Relaxed structures from a DFT study of CH2C(O)O adsorbed on Ni(111)

They can include metastable forms and reference structures, such as a clean host or a free molecule. Learned potentials proposed many of the starting structures, and made any amorphous part.

A slab (C2H2Ni64O2, net moment 39.8 μB), relaxed in rev-vdW-DF2 with the first 32 atoms held:
70
Lattice="9.8909 0 0 -4.9455 8.5658 0 0 0 22.5" pbc="T T F"
Ni 0 0 6
Ni 2.473 0 6
Ni 4.946 0 6
Ni 7.418 0 6
Ni -1.236 2.141 6
Ni 1.236 2.141 6
Ni 3.709 2.141 6
Ni 6.182 2.141 6
Ni -2.473 4.283 6
Ni 0 4.283 6
Ni 2.473 4.283 6
Ni 4.946 4.283 6
Ni -3.709 6.424 6
Ni -1.236 6.424 6
Ni 1.236 6.424 6
Ni 3.709 6.424 6
Ni 0 1.428 8.019
Ni 2.473 1.428 8.019
Ni 4.946 1.428 8.019
Ni 7.418 1.428 8.019
Ni -1.236 3.569 8.019
Ni 1.236 3.569 8.019
Ni 3.709 3.569 8.019
Ni 6.182 3.569 8.019
Ni -2.473 5.71 8.019
Ni 0 5.71 8.019
Ni 2.473 5.71 8.019
Ni 4.946 5.71 8.019
Ni -3.709 7.852 8.019
Ni -1.236 7.852 8.019
Ni 1.236 7.852 8.019
Ni 3.709 7.852 8.019
Ni 1.232 0.712 10.015
Ni 3.706 0.713 10.006
Ni 6.192 0.709 10.031
Ni 2.474 2.848 10.024
Ni 4.949 2.848 10.028
Ni -0.006 2.857 10.022
Ni 7.421 2.856 10.034
Ni 1.241 5.008 10.04
Ni 3.716 4.99 10.019
Ni 6.193 4.995 10.027
Ni 2.478 7.139 10.032
Ni 4.961 7.138 10.022
Ni 8.634 0.698 10.068
Ni -1.225 5.023 10.063
Ni -2.442 7.129 10.056
Ni 0.011 7.15 10.064
Ni 2.429 0.021 11.99
Ni 4.893 0.131 12.026
Ni -1.233 2.135 12.031
Ni 1.223 2.141 12.019
Ni 3.684 2.172 12.036
Ni 6.207 2.179 12.026
Ni -2.459 4.285 12.028
Ni 0.013 4.255 12.018
Ni 2.501 4.25 12.01
Ni 4.967 4.283 12.022
Ni 1.328 6.343 12.047
Ni -3.691 6.418 12.023
Ni 3.783 6.391 11.999
Ni -4.937 8.562 12.025
Ni 2.493 8.535 12.133
Ni -1.213 6.431 12.184
O 1.526 7.497 13.633
C 0.243 7.867 13.877
C 4.906 0.714 14.003
O -0.671 6.949 13.986
H 5.739 1.349 14.325
H 3.939 0.97 14.444

A slab (C2H2Ni64O2, net moment 39.8 μB), relaxed in rev-vdW-DF2 with the first 32 atoms held:
70
Lattice="9.8909 0 0 -4.9455 8.5658 0 0 0 22.5" pbc="T T F"
Ni 0 0 6
Ni 2.473 0 6
Ni 4.946 0 6
Ni 7.418 0 6
Ni -1.236 2.141 6
Ni 1.236 2.141 6
Ni 3.709 2.141 6
Ni 6.182 2.141 6
Ni -2.473 4.283 6
Ni 0 4.283 6
Ni 2.473 4.283 6
Ni 4.946 4.283 6
Ni -3.709 6.424 6
Ni -1.236 6.424 6
Ni 1.236 6.424 6
Ni 3.709 6.424 6
Ni 0 1.428 8.019
Ni 2.473 1.428 8.019
Ni 4.946 1.428 8.019
Ni 7.418 1.428 8.019
Ni -1.236 3.569 8.019
Ni 1.236 3.569 8.019
Ni 3.709 3.569 8.019
Ni 6.182 3.569 8.019
Ni -2.473 5.71 8.019
Ni 0 5.71 8.019
Ni 2.473 5.71 8.019
Ni 4.946 5.71 8.019
Ni -3.709 7.852 8.019
Ni -1.236 7.852 8.019
Ni 1.236 7.852 8.019
Ni 3.709 7.852 8.019
Ni 1.238 0.707 10.022
Ni 3.715 0.711 10.017
Ni 6.186 0.712 10.024
Ni 8.658 0.708 10.027
Ni 0.003 2.854 10.026
Ni 2.479 2.857 10.022
Ni 4.95 2.87 10.045
Ni 7.417 2.858 10.026
Ni -1.239 4.996 10.026
Ni 1.243 4.997 10.027
Ni -2.484 7.127 10.045
Ni 0.004 7.136 10.024
Ni 2.483 7.132 10.031
Ni 3.721 5.004 10.055
Ni 6.172 5.003 10.071
Ni 4.945 7.125 10.055
Ni 0.006 0.037 12.011
Ni 2.492 0.018 12.009
Ni 4.944 0.001 12.022
Ni 7.406 0.013 12.024
Ni -1.232 2.146 12.023
Ni 1.234 2.143 12.02
Ni 3.703 2.116 12.009
Ni 6.195 2.121 12.015
Ni -2.444 4.267 12.023
Ni -0.001 4.277 12.023
Ni 2.444 4.259 12.011
Ni -1.212 6.423 12.015
Ni 1.219 6.428 12.024
Ni 4.942 4.227 12.112
Ni -3.663 6.455 12.112
Ni 3.635 6.467 12.119
O 4.628 4.576 13.959
C 4.638 5.887 14.015
O 5.77 6.55 13.959
C 3.384 6.613 14.13
H 2.533 6.042 14.511
H 3.455 7.636 14.511

A slab (C2H2Ni64O2, net moment 39.9 μB), relaxed in rev-vdW-DF2 with the first 32 atoms held:
70
Lattice="9.8909 0 0 -4.9455 8.5658 0 0 0 22.5" pbc="T T F"
Ni 0 0 6
Ni 2.473 0 6
Ni 4.946 0 6
Ni 7.418 0 6
Ni -1.236 2.141 6
Ni 1.236 2.141 6
Ni 3.709 2.141 6
Ni 6.182 2.141 6
Ni -2.473 4.283 6
Ni 0 4.283 6
Ni 2.473 4.283 6
Ni 4.946 4.283 6
Ni -3.709 6.424 6
Ni -1.236 6.424 6
Ni 1.236 6.424 6
Ni 3.709 6.424 6
Ni 0 1.428 8.019
Ni 2.473 1.428 8.019
Ni 4.946 1.428 8.019
Ni 7.418 1.428 8.019
Ni -1.236 3.569 8.019
Ni 1.236 3.569 8.019
Ni 3.709 3.569 8.019
Ni 6.182 3.569 8.019
Ni -2.473 5.71 8.019
Ni 0 5.71 8.019
Ni 2.473 5.71 8.019
Ni 4.946 5.71 8.019
Ni -3.709 7.852 8.019
Ni -1.236 7.852 8.019
Ni 1.236 7.852 8.019
Ni 3.709 7.852 8.019
Ni 1.236 0.711 10.033
Ni 3.7 0.699 10.036
Ni 6.189 0.702 10.023
Ni 4.955 2.845 10.013
Ni 7.427 2.847 10.018
Ni -0.004 2.863 10.024
Ni 2.478 2.856 10.018
Ni -1.238 5.019 10.05
Ni 1.236 5 10.027
Ni 3.716 5 10.026
Ni 6.188 4.992 10.015
Ni -0.017 7.129 10.047
Ni 2.473 7.136 10.033
Ni 4.954 7.142 10.049
Ni 8.683 0.697 10.071
Ni -2.476 7.13 10.066
Ni 4.97 0.011 12.008
Ni 7.426 0.003 12.033
Ni 2.498 0.09 12.044
Ni -1.236 2.148 12.027
Ni 6.191 2.128 12.019
Ni 1.231 2.215 11.995
Ni 3.725 2.164 12.006
Ni 4.927 4.228 12.003
Ni 7.432 4.238 11.997
Ni -0.005 4.304 12.026
Ni 2.468 4.295 12.024
Ni 6.127 6.306 12.032
Ni 1.228 6.429 12.029
Ni 3.671 6.425 12.025
Ni 0.014 0.031 12.145
Ni -1.237 6.445 12.203
O -3.522 8.408 13.669
C -3.183 7.13 13.94
O 5.789 6.239 14.011
C -1.76 6.806 14.112
H -1.154 7.629 14.509
H -1.598 5.854 14.63

A slab (C2H2Ni64O2, net moment 39.7 μB), relaxed in rev-vdW-DF2 with the first 32 atoms held:
70
Lattice="9.8909 0 0 -4.9455 8.5658 0 0 0 22.5" pbc="T T F"
Ni 0 0 6
Ni 2.473 0 6
Ni 4.946 0 6
Ni 7.418 0 6
Ni -1.236 2.141 6
Ni 1.236 2.141 6
Ni 3.709 2.141 6
Ni 6.182 2.141 6
Ni -2.473 4.283 6
Ni 0 4.283 6
Ni 2.473 4.283 6
Ni 4.946 4.283 6
Ni -3.709 6.424 6
Ni -1.236 6.424 6
Ni 1.236 6.424 6
Ni 3.709 6.424 6
Ni 0 1.428 8.019
Ni 2.473 1.428 8.019
Ni 4.946 1.428 8.019
Ni 7.418 1.428 8.019
Ni -1.236 3.569 8.019
Ni 1.236 3.569 8.019
Ni 3.709 3.569 8.019
Ni 6.182 3.569 8.019
Ni -2.473 5.71 8.019
Ni 0 5.71 8.019
Ni 2.473 5.71 8.019
Ni 4.946 5.71 8.019
Ni -3.709 7.852 8.019
Ni -1.236 7.852 8.019
Ni 1.236 7.852 8.019
Ni 3.709 7.852 8.019
Ni 1.243 0.732 10.05
Ni 6.185 0.711 10.024
Ni 8.661 0.712 10.024
Ni 0.018 2.848 10.042
Ni 4.936 2.848 10.041
Ni 7.423 2.857 10.022
Ni -1.228 4.994 10.023
Ni 1.247 4.987 10.033
Ni 3.707 4.987 10.033
Ni 6.182 4.995 10.024
Ni -2.469 7.146 10.022
Ni 0.005 7.134 10.027
Ni 2.477 7.133 10.026
Ni 4.949 7.135 10.027
Ni 3.712 0.731 10.05
Ni 2.478 2.862 10.075
Ni 6.215 2.133 12.012
Ni 8.63 2.134 12.012
Ni -2.469 4.288 12.02
Ni -0.032 4.297 12.008
Ni 4.985 4.295 12.007
Ni -3.699 6.426 12.024
Ni -1.24 6.425 12.022
Ni 1.228 6.439 12.025
Ni 3.727 6.439 12.025
Ni -2.467 8.542 12.015
Ni 0.021 8.544 12.016
Ni 4.936 8.546 12.017
Ni 2.479 8.561 12.024
Ni 1.187 2.117 12.11
Ni 3.77 2.114 12.113
Ni 2.476 4.368 12.112
O 1.33 2.578 13.953
O 3.612 2.578 13.957
C 2.471 3.226 14.009
C 2.471 4.676 14.12
H 1.549 5.128 14.496
H 3.391 5.127 14.501

A slab (C2H2Ni64O2, net moment 39.6 μB), relaxed in rev-vdW-DF2 with the first 32 atoms held:
70
Lattice="9.8909 0 0 -4.9455 8.5658 0 0 0 22.5" pbc="T T F"
Ni 0 0 6
Ni 2.473 0 6
Ni 4.946 0 6
Ni 7.418 0 6
Ni -1.236 2.141 6
Ni 1.236 2.141 6
Ni 3.709 2.141 6
Ni 6.182 2.141 6
Ni -2.473 4.283 6
Ni 0 4.283 6
Ni 2.473 4.283 6
Ni 4.946 4.283 6
Ni -3.709 6.424 6
Ni -1.236 6.424 6
Ni 1.236 6.424 6
Ni 3.709 6.424 6
Ni 0 1.428 8.019
Ni 2.473 1.428 8.019
Ni 4.946 1.428 8.019
Ni 7.418 1.428 8.019
Ni -1.236 3.569 8.019
Ni 1.236 3.569 8.019
Ni 3.709 3.569 8.019
Ni 6.182 3.569 8.019
Ni -2.473 5.71 8.019
Ni 0 5.71 8.019
Ni 2.473 5.71 8.019
Ni 4.946 5.71 8.019
Ni -3.709 7.852 8.019
Ni -1.236 7.852 8.019
Ni 1.236 7.852 8.019
Ni 3.709 7.852 8.019
Ni 1.241 0.712 10.028
Ni 3.707 0.713 10.024
Ni 6.176 0.716 10.018
Ni 8.659 0.709 10.024
Ni 0.007 2.854 10.027
Ni 2.478 2.871 10.048
Ni 7.422 2.852 10.024
Ni -1.229 4.999 10.023
Ni 1.248 4.996 10.038
Ni 3.718 4.991 10.032
Ni 6.184 4.998 10.037
Ni 0.007 7.133 10.037
Ni 2.472 7.14 10.015
Ni 4.944 7.129 10.047
Ni 4.949 2.872 10.053
Ni -2.491 7.124 10.065
Ni 0.007 0.023 12.016
Ni 4.943 0.001 12.023
Ni 7.407 0.031 12.005
Ni -1.222 2.134 12.027
Ni 1.244 2.136 12.026
Ni 3.716 2.12 12.021
Ni 6.197 2.121 12.02
Ni -2.415 4.251 12.005
Ni -0.001 4.269 12.017
Ni -1.218 6.42 12.025
Ni 3.646 6.467 12.012
Ni -2.467 8.565 12.03
Ni 4.993 4.233 12.081
Ni 2.473 4.271 12.088
Ni -3.678 6.419 12.121
Ni 1.218 6.436 12.054
O 5.248 5.452 13.584
C 2.82 5.586 13.709
H 2.777 4.478 13.938
C 4.168 6.116 14.151
H 2.015 6.082 14.273
O 4.326 7.026 14.941
